Relaxed crystal structures

ErFeSi (P4/nmm), relaxed in r2SCAN:
{"group": "P4/nmm", "origin": 2, "cell": {"a": 3.901, "c": 7.022}, "sites": [["Er", "2c", 0.25, 0.25, 0.3342], ["Fe", "2a", 0.75, 0.25, 0], ["Si", "2c", 0.25, 0.25, 0.7803]]}

Sr3Os2O9 (R-3m), relaxed in r2SCAN:
{"group": "R-3m", "cell": {"a": 5.517, "c": 20.031}, "sites": [["Sr", "3a", 0, 0, 0], ["Sr", "6c", 0, 0, 0.2097], ["Os", "6c", 0, 0, 0.3931], ["O", "9e", 0.5, 0, 0], ["O", "18h", 0.1645, 0.8355, 0.5593]]}

Zr6RuO (R-3), relaxed in r2SCAN:
{"group": "R-3", "cell": {"a": 5.777, "c": 16.847}, "sites": [["Ru", "3a", 0, 0, 0], ["O", "3b", 0, 0, 0.5], ["Zr", "18f", 0.359, 0.3573, 0.0895]]}

Zr6RuO (P-1), no spin, relaxed in r2SCAN:
{"group": "P-1", "cell": {"a": 7.614, "b": 7.609, "c": 5.727, "alpha": 49.57, "beta": 41.61, "gamma": 46.4}, "sites": [["Ru", "1a", 0, 0, 0], ["O", "1h", 0.5, 0.5, 0.5], ["Zr", "2i", 0.4271, 0.1507, 0.704], ["Zr", "2i", 0.7387, 0.513, -0.0808], ["Zr", "2i", 0.098, 0.762, 0.5071]]}
